Relaxed structures: amorphous Ga19Te50S31

A learned potential made each cell by melting and quenching, and DFT then relaxed it at 0 K.

A cell of the glass, with its volume free (Ga18S30Te48), relaxed in r2SCAN+rVV10:
96
Lattice="14.2673 0 0 0 14.2673 0 0 0 14.2673" pbc="T T T"
Te 6.478 0.47 0.289
Ga 8.622 10.394 0.258
S 7.866 6.476 0.466
S 9.028 12.563 0.523
Ga 10.566 3.184 0.597
Te 2.705 9.021 0.665
Ga 10.089 7.095 0.943
S 2.14 5.175 1.003
Te 12.968 2.541 1.502
Te 12.325 10.653 1.49
S 5.404 4.204 1.814
Ga 4.011 6.085 1.896
S 8.806 3.111 2.021
Te 6.97 9.351 2.124
Ga 7.536 4.97 2.203
S 4.464 12.338 2.563
Te 0.239 12.468 2.693
Ga 9.445 12.555 2.737
S 10.682 0.292 2.791
S 2.954 1.724 2.976
S 10.539 7.108 3.097
Te 0.071 6.621 3.37
S 10.863 10.875 3.368
Ga 4.271 0.021 3.625
Ga 4.744 2.933 3.639
S 4.002 7.359 3.74
Ga 6.259 11.427 3.655
Ga 8.594 8.034 3.808
S 6.302 1.223 3.899
Te 1.693 10.542 3.997
Te 12.481 3.313 4.065
S 7.575 5.938 4.278
Te 9.902 1.816 4.368
S 7.964 12.642 4.386
Te 13.783 8.942 4.702
Te 13.548 14.072 4.914
Ga 5.383 6.185 5.036
Te 1.021 4.893 5.344
S 4.573 4.117 5.587
S 5.214 10.519 5.557
S 8.905 9.046 5.774
S 3.88 14.152 5.959
Ga 6.078 0.891 6.199
Te 11.464 6.691 6.282
Ga 6.876 9.366 6.712
Te 10.955 0.736 6.899
Te 11.159 11.437 6.95
Te 13.86 12.124 6.88
Te 6.927 3.25 7.001
Ga 5.043 12.372 6.987
Te 13.04 4.63 7.123
S 5.908 7.251 7.057
Te 1.673 7.745 7.346
S 6.945 13.491 7.39
Te 1.616 1.075 7.662
Te 9.046 2.072 8.508
Ga 4.133 7.494 8.529
Te 11.754 8.178 8.652
S 7.358 10.169 8.729
S 3.777 11.72 8.738
S 3.761 5.202 8.764
Te 0.114 9.559 8.795
Te 3.784 1.896 9.138
Te 9.14 6.265 9.244
Te 1.389 5.71 9.527
Te 13.877 1.912 9.56
Ga 5.379 10.438 9.732
Te 10.746 11.114 9.689
Te 11.012 4.303 9.843
S 4.407 8.526 10.474
Te 5.565 4.655 10.562
Te 0.093 13.362 10.712
Te 7.81 14.042 10.698
Te 12.821 6.271 10.875
Te 10.623 13.55 10.882
Te 4.087 14.086 11.024
Te 1.507 3.29 11.297
S 8.754 7.14 11.432
Te 1.432 10.891 11.747
S 7.643 3.612 12.019
Te 6.298 11.806 12.024
S 7.785 9.993 12.427
Te 13.559 9.475 12.691
Te 3.942 5.014 12.804
Ga 8.765 5.364 12.844
Ga 8.151 1.502 12.895
Te 13.697 4.364 12.861
Te 13.187 13.893 13.14
S 10.353 1.682 13.207
Te 4.339 1.537 13.256
S 10.87 5.303 13.881
Te 4.854 7.466 13.976
Te 1.374 0.536 14.109
Te 0.814 7.145 14.085
Te 2.439 12.203 14.078
S 10.568 9.116 14.252

A cell of the glass, with its volume free (Ga20S32Te52), relaxed in r2SCAN+rVV10:
104
Lattice="14.6079 0 0 0 14.6079 0 0 0 14.6079" pbc="T T T"
Te 8.938 1.255 0.195
Te 12.995 6.483 0.217
Ga 1.917 12.237 0.161
Ga 1.257 8.831 0.308
S 5.485 7.536 0.423
Te 10.124 11.525 0.448
Te 5.792 12.88 0.556
S 2.227 3.024 0.725
S 1.886 6.695 0.663
S 14.289 11.991 0.701
S 3.021 10.256 0.802
Te 8.292 9.586 1.022
Te 9.201 5.608 1.051
S 2.891 13.972 1.181
Te 11.133 3.365 1.769
Ga 3.792 6.89 1.913
Te 14.037 9.493 2.025
Te 12.258 0.594 2.071
Ga 6.057 3.767 2.087
S 5.89 1.524 2.396
Te 10.278 8.025 2.387
Te 14.353 6.608 2.671
S 4.105 4.793 2.835
S 7.955 4.765 2.928
Te 0.238 0.602 3.063
Te 7.604 12.652 3.453
Te 0.689 3.254 3.561
S 3.506 8.265 3.659
Te 4.483 11.823 4.005
Te 11.454 10.341 4.091
Te 1.673 11.794 4.087
Te 11.917 6.132 4.214
Te 9.38 1.661 4.537
Ga 5.527 1.539 4.581
Te 11.367 14.391 4.921
Te 5.425 7.696 5.033
Ga 4.592 5.213 5.087
S 6.27 3.617 5.279
Te 3.191 0.856 5.525
Te 9.149 10.6 5.584
Te 13.598 3.711 5.686
Te 7.241 14.352 5.707
Te 8.876 7.885 5.973
S 2.743 4.869 6.316
Te 0.426 8.016 6.321
Te 9.936 3.556 6.459
Te 11.81 8.002 6.542
Te 1.524 10.692 6.576
Te 4.518 12.968 6.617
Te 13.435 12.219 7.123
Ga 2.696 2.828 7.258
Ga 7.428 3.544 7.309
Te 0.147 2.041 7.634
Te 6.221 10.609 7.56
Te 10.699 13.168 7.575
S 7.251 1.427 8.071
S 11.98 6.09 8.069
S 6.601 5.255 8.46
Te 3.689 7 8.649
Te 0.949 7.024 8.857
Te 11.914 0.551 9.286
S 3.732 2.992 9.306
S 8.773 7.866 9.4
Te 7.168 12.449 9.439
Ga 5.584 1.59 9.61
S 1.395 10.764 9.572
Ga 13.823 11.291 9.588
Ga 10.432 6.39 9.788
Te 4.768 9.298 9.796
Te 12.067 9.372 9.757
Te 4.676 13.721 9.818
S 9.546 4.225 9.905
S 1.419 0.207 9.955
Te 13.145 3.279 9.983
Te 10.002 11.112 10.425
Ga 7.267 4.615 10.529
Ga 2.233 2.1 10.902
Te 9.761 0.831 11.012
S 6.559 2.624 11.366
Te 0.693 4.191 11.506
S 13.361 12.53 11.546
Te 8.651 8.929 11.555
Ga 1.858 10.27 11.701
Ga 0.667 13.815 11.837
S 11.367 6.312 11.899
Te 10.945 3.897 11.987
S 7.349 6.241 12.108
S 3.375 8.598 12.073
S 3.614 5.215 12.444
S 2.395 12.362 12.541
S 3.584 1.397 12.633
S 0.171 9.235 12.87
Te 6.364 11.04 13.159
Te 11.087 0.15 13.404
Ga 5.561 5.833 13.38
Ga 13.452 11.073 13.384
Te 6.762 0.228 13.454
S 0.025 0.505 13.535
S 11.479 10.035 13.738
Ga 3.804 3.42 13.778
Ga 4.525 9.345 13.882
Ga 2.034 1.005 14.404
S 6.028 3.807 14.428
Te 13.152 3.773 14.366

A cell of the glass, with its volume free (Ga18S30Te48), relaxed in r2SCAN+rVV10:
96
Lattice="14.246 0 0 0 14.246 0 0 0 14.246" pbc="T T T"
Te 4.063 5.664 0.09
Ga 8.907 1.135 0.239
S 8.223 13.198 0.215
Te 11.464 1.567 0.366
Te 1.348 1.661 0.401
Ga 10.155 11.996 0.461
Te 6.542 6.822 1.041
S 9.057 7.782 1.645
S 6.497 10.475 1.58
Te 1.911 12.3 1.625
S 4.962 13.936 1.677
Ga 5.674 1.842 1.784
Te 13.875 10.665 1.8
Ga 6.795 12.658 2.006
S 7.961 2.126 2.097
S 10.497 4.528 2.092
Te 0.395 6.572 2.379
S 10.313 10.896 2.449
Te 2.649 4.867 2.513
Te 2.06 8.811 2.586
Ga 8.302 9.657 2.684
Ga 9.621 6.302 3.284
Te 12.128 3.559 3.579
Te 0.237 0.108 3.905
S 10.736 0.087 3.857
Ga 8.605 0.799 3.94
Te 4.471 7.817 3.896
Te 4.785 3.031 3.959
Te 4.549 10.615 4.068
S 7.598 12.972 4.154
S 11.296 7.576 4.315
Ga 9.896 12.252 4.286
S 7.86 5.674 4.523
Te 3.907 0.505 4.784
S 7.796 9.33 4.819
Te 0.145 11.855 5.113
S 7.804 2.082 5.699
Ga 9.841 8.998 5.66
S 11.138 3.937 5.763
Ga 8.77 4.164 5.815
S 10.867 11.006 5.897
Te 2.758 11.338 6.103
Te 0.015 1.685 6.22
Te 1.816 5.174 6.185
Te 12.429 6.245 6.165
Te 2.185 7.897 6.251
Te 11.875 0.195 6.815
Te 13.757 8.798 6.858
Te 2.83 1.2 7.131
S 9.287 13.528 7.266
S 9.821 7.599 7.434
Te 5.589 6.147 7.518
Ga 8.337 1.27 7.842
Te 5.872 8.85 7.968
S 8.605 4.393 8.15
S 6.176 11.909 8.368
S 9.732 2.797 8.822
Te 2.834 4.444 8.757
Ga 8.365 12.21 8.85
Ga 8.303 8.398 8.869
S 6.404 1.212 8.987
Te 13.278 5.292 9.088
Te 1.217 12.846 9.367
Te 14.117 2.578 9.496
Te 12.071 0.692 9.587
Ga 6.935 5.402 9.621
Te 13.363 8.934 9.596
S 9.431 10.293 9.633
Te 12.939 11.664 9.649
Te 2.846 10.518 10.176
Te 10.863 5.927 10.359
Te 2.113 6.505 10.435
Ga 5.228 11.688 10.405
S 8.13 7.024 10.685
S 8.808 13.176 10.926
Ga 7.076 0.449 10.969
Te 3.543 1.091 10.973
S 5.622 4.196 10.964
Te 4.343 8.024 11.27
Ga 8.387 10.956 11.575
S 5.142 13.662 11.813
S 6.263 10.487 12.021
Te 1.319 0.044 12.24
Te 11.158 3.781 12.29
S 8.15 1.91 12.408
Ga 6.73 3.677 12.846
Te 1.199 3.907 13.018
Te 11.403 8.648 13.11
Te 13.631 10.242 13.196
Te 2.53 11.484 13.265
S 9.441 10.126 13.461
Te 12.15 13.276 13.635
Te 2.861 8.366 13.769
Te 13.108 5.058 13.871
Te 8.433 5.297 13.899
S 4.988 2.93 14.137

A cell of the glass, with its volume free (Ga20S32Te52), relaxed in r2SCAN+rVV10:
104
Lattice="14.75 0 0 0 14.75 0 0 0 14.75" pbc="T T T"
Te 0.661 6.749 0.147
S 14.43 10.358 0.255
Te 9.777 4.41 0.379
Te 12.537 5.47 0.384
Te 11.73 0.654 0.489
Te 2.564 4.765 0.515
Te 6.436 6.372 0.948
S 8.177 8.04 1.047
S 5.927 11.254 1.028
Te 5.125 2.749 1.406
Te 10.182 11.474 1.353
Ga 1.04 11.587 1.561
Te 14.31 1.151 1.715
S 7.57 14.276 2.133
S 3.618 13.917 2.235
Ga 6.993 9.521 2.276
Te 12.213 7.425 2.373
Ga 5.538 0.38 2.486
S 10.14 3.422 2.65
S 2.617 10.437 2.716
Ga 4.361 11.806 2.675
Te 13.887 3.729 2.804
Te 11.787 13.145 2.935
Te 2.985 5.453 3.238
S 8.698 10.783 3.341
Te 14.284 12.262 3.622
Te 1.472 7.631 3.688
Te 8.207 2.607 3.764
S 5.681 8.449 3.764
S 2.245 1.71 3.861
Ga 7.68 12.813 3.866
Te 13.765 6.416 4.451
S 5.59 12.059 4.593
S 5.49 0.934 4.804
Te 7.26 5.061 4.813
Te 0.921 3.3 5.034
Te 9.783 7.636 5.146
Te 11.676 1.714 5.528
Ga 5.672 9.887 5.467
Ga 3.34 0.587 5.568
S 2.308 13.373 5.628
S 8.68 13.781 5.635
Te 11.007 4.498 5.821
Te 4.86 4.534 5.973
Te 12.168 8.98 6.111
S 3.541 10.06 6.494
Ga 6.843 14.746 6.467
Te 14.061 1.568 6.727
Te 10.342 10.987 6.828
Ga 3.536 12.28 7.119
Te 7.998 7.603 7.247
S 7.164 9.863 7.169
Te 0.132 10.351 7.235
Te 12.228 12.973 7.487
S 3.398 1.547 7.735
S 5.566 13.241 7.773
S 7.297 1.685 7.906
Ga 5.384 2.829 7.888
Te 0.753 7.63 7.943
Te 12.539 5.136 7.983
Te 1.802 4.684 8.343
Ga 3.19 8.581 8.257
S 4.91 7.215 8.583
S 2.527 12.948 9.143
Ga 4.175 14.583 9.063
Te 13.572 11.529 9.387
Te 8.439 12.637 9.488
Ga 3.797 5.619 9.692
Te 10.403 14.59 9.65
Te 11.411 3.337 9.753
Te 9.784 10.266 9.801
S 5.35 3.895 10.006
S 14.589 1.578 10.128
Te 9.009 4.592 10.074
Te 11.8 7.681 10.329
S 2.825 9.677 10.299
Ga 0.853 3.614 10.54
Ga 3.295 11.822 10.992
S 4.857 0.244 11.118
Te 8.723 1.061 11.528
S 14.16 5.07 11.468
Ga 4.554 2.378 11.64
S 0.094 8.779 11.71
S 3.113 6.383 11.808
Te 6.531 8.425 11.934
Ga 3.979 8.511 11.89
Te 9.823 6.454 11.96
S 2.477 3.207 12.141
S 5.275 11.759 12.051
Te 13.892 0.811 12.283
Ga 0.822 6.609 12.254
S 1.469 12.221 12.406
Te 12.411 9.094 12.643
Te 9.448 10.218 12.721
Te 6.624 5.865 12.967
Te 11.097 12.457 13.13
Te 11.778 2.65 13.322
Ga 1.099 10.119 13.309
Te 6.341 2.438 13.692
Te 8.988 14.164 13.75
S 3.166 9.252 13.95
Te 1.001 2.213 14.145
Ga 4.393 11.222 14.052
Te 2.594 13.194 14.585

A cell of the glass, with its volume free (Ga18S30Te48), relaxed in r2SCAN+rVV10:
96
Lattice="14.2351 0 0 0 14.2351 0 0 0 14.2351" pbc="T T T"
Te 8.808 10.576 0.101
S 8.818 2.669 0.52
Ga 13.755 5.503 0.482
Te 1.863 9.151 0.453
S 1.111 0.893 0.665
Te 8.828 6.409 0.764
Te 11.495 10.93 0.848
Te 5.224 4.122 1.033
Ga 2.29 13.271 1.077
S 5.127 1.712 1.263
S 0.873 11.374 1.395
S 12.245 4.182 1.493
Te 4.554 10.119 1.54
Te 7.44 13.087 1.61
S 0.906 6.054 2.254
Te 5.121 7.53 2.527
Te 11.047 0.59 2.554
Te 1.611 3.851 2.942
S 3.618 13.407 2.949
Te 8.88 5.183 3.273
Te 11.118 12.02 3.316
Te 12.452 7.573 3.469
Te 8.088 8.616 3.472
Te 6.108 4.585 3.685
Te 8.034 0.479 3.825
Te 14.15 0.398 3.88
Te 0.719 11.187 3.915
Te 2.651 0.834 4.42
S 3.299 4.537 4.38
Te 3.433 10.527 4.507
Te 3.281 7.749 4.63
Te 13.643 3.114 4.725
Te 10.609 9.201 4.687
Te 7.054 10.807 4.722
Te 5.903 13.947 5.599
Te 12.317 5.882 5.71
Te 10.501 1.632 6.067
Te 12.971 13.786 6.33
Te 6.528 7.74 6.441
Te 8.553 3.614 6.662
Te 1.197 12.332 6.897
S 1.613 5.182 7.017
Te 14.225 7.211 7.23
Te 5.696 5.233 7.345
Te 9.348 12.022 7.315
Te 12.469 9.751 7.599
S 5.155 10.802 7.826
Te 7.462 14.07 7.896
Te 12.174 3.018 7.989
S 2.738 8.253 8.097
Ga 3.384 6.131 8.241
Te 8.673 8.246 8.185
Te 1.66 1.535 8.442
Ga 1.306 3.987 8.985
Te 0.297 10.979 9.033
Te 11.171 13.239 9.046
S 5.614 2.261 9.146
Te 9.773 4.044 9.179
Ga 4.237 9.422 9.304
Ga 5.982 12.244 9.3
S 13.49 4.677 9.708
Ga 3.721 1.342 9.956
S 4.005 13.278 9.973
Te 11.146 9.051 10.079
S 9.165 2.038 10.304
S 3.008 4.973 10.274
S 5.593 7.871 10.435
Ga 7.504 9.249 10.364
Ga 6.992 2.535 10.931
S 7.137 11.386 10.983
Te 14.198 7.701 11.126
Te 10.918 11.611 11.237
S 3.111 10.05 11.255
S 13.445 1.434 11.613
Ga 13.301 3.687 11.747
S 6.81 4.598 11.805
Ga 3.103 12.28 11.81
Ga 1.843 6.135 11.915
S 0.947 12.749 12.021
S 3.116 1.909 12.141
S 11.234 4.443 12.244
S 6.664 0.62 12.267
Te 9.117 8.42 12.394
Ga 4.522 8.576 12.356
Ga 1.113 0.684 12.619
S 10.076 14.076 12.8
S 0.806 4.396 13.139
Ga 4.684 0.856 13.441
S 3.284 7.011 13.48
Te 13.376 8.008 13.74
S 4.095 12.861 13.838
Ga 7.58 4.416 13.884
S 5.964 9.407 13.852
Ga 8.242 0.568 13.984
Te 11.967 0.651 14.05
Ga 11.025 3.238 14.108

A cell of the glass, with its volume free (Ga20S32Te52), relaxed in r2SCAN+rVV10:
104
Lattice="14.6855 0 0 0 14.6855 0 0 0 14.6855" pbc="T T T"
Ga 13.985 0.737 0.21
Te 6.681 3.866 0.244
Te 6.749 7.585 0.548
Te 9.921 13.225 1.006
Te 1.087 7.466 1.075
Te 6.706 10.316 1.184
Te 13.514 10.839 1.303
Te 3.453 2.198 1.719
Te 4.251 4.984 1.669
Te 2.872 9.267 2.149
S 12.405 5.16 2.171
Te 10.878 10.254 2.211
S 6.611 13.686 2.158
S 2.63 14.059 2.168
S 13.955 1.172 2.43
Te 10.191 4.28 2.588
Te 10.223 0.568 2.858
Ga 1.136 2.251 2.977
Ga 4.613 13.681 3.229
Ga 7.666 0.392 3.617
Te 14.446 9.19 3.557
S 7.078 2.6 3.656
S 1.01 4.53 3.655
Te 7.527 9.762 3.782
Ga 4.884 2.308 4.094
Ga 13.435 4.726 4.122
Te 11.82 8.534 4.211
Te 6.078 7.43 4.295
S 4.378 11.66 4.314
Te 9.176 6.111 4.403
Te 3.421 8.182 4.66
Te 13.537 13.445 4.651
Te 1.783 12.454 4.88
S 4.502 0.363 5.034
S 1.527 1.444 5.153
S 12.629 2.88 5.355
Ga 1.848 3.654 5.635
S 4.13 3.998 5.591
S 7.648 13.744 5.578
Ga 14.04 1.1 5.757
S 13.172 6.239 5.801
Ga 5.808 12.238 5.977
Te 8.275 4.201 6.266
Te 10.336 11.755 6.411
Te 13.12 12.013 6.984
Ga 13.201 4.386 7.076
Te 10.297 9.076 7.246
S 6.677 10.537 7.186
S 10.547 0.672 7.271
Ga 6.715 0.064 7.453
Te 0.567 9.108 7.465
Te 1.678 11.699 7.493
S 0.842 4.31 7.584
Ga 4.575 3.017 7.726
S 4.857 13.391 7.792
S 6.684 2.23 7.93
S 14.199 0.772 8.039
Te 2.725 7.201 8.152
S 3.109 1.499 8.479
Ga 10.084 13.507 8.456
Ga 12.096 1.616 8.587
Te 9.168 5.34 8.638
Ga 1.081 2.347 8.836
S 12.037 3.854 8.89
Ga 6.356 11.969 8.919
Te 6.909 6.964 9.1
Te 4.226 9.217 9.226
S 7.918 13.688 9.168
Te 4.646 5.139 9.347
Te 12.605 7.347 9.54
Te 8.772 9.549 9.492
Ga 14.587 8.995 10.102
S 11.126 13.158 10.46
S 2.438 13.147 10.801
S 0.121 2.457 10.885
S 14.154 11.025 10.924
S 5.803 11.215 10.972
Te 11.752 0.696 11.101
Te 5.953 0.513 11.314
Te 9.5 2.371 11.253
Te 10.931 9.748 11.269
S 1.292 7.745 11.451
Ga 4.485 12.965 11.659
Te 3.068 9.271 11.844
Te 12.737 5.84 11.861
Ga 1.415 11.512 11.955
Te 1.448 4.031 12.166
Te 3.723 2.066 12.289
Te 9.344 6.225 12.325
Te 6.812 7.452 12.331
Te 5.483 4.237 12.433
Te 9.303 10.463 13.313
S 1.124 0.349 13.675
Te 12.732 7.903 13.704
Te 8.919 1.945 13.914
S 12.844 2.485 13.916
Te 6.692 14.618 13.928
S 4.525 12.836 13.955
Te 2.978 6.102 14.159
S 1.321 11.429 14.26
Te 12.368 13.224 14.372
Te 14.5 4.085 14.512
Te 10.008 7.78 14.578
Ga 2.386 13.418 14.644
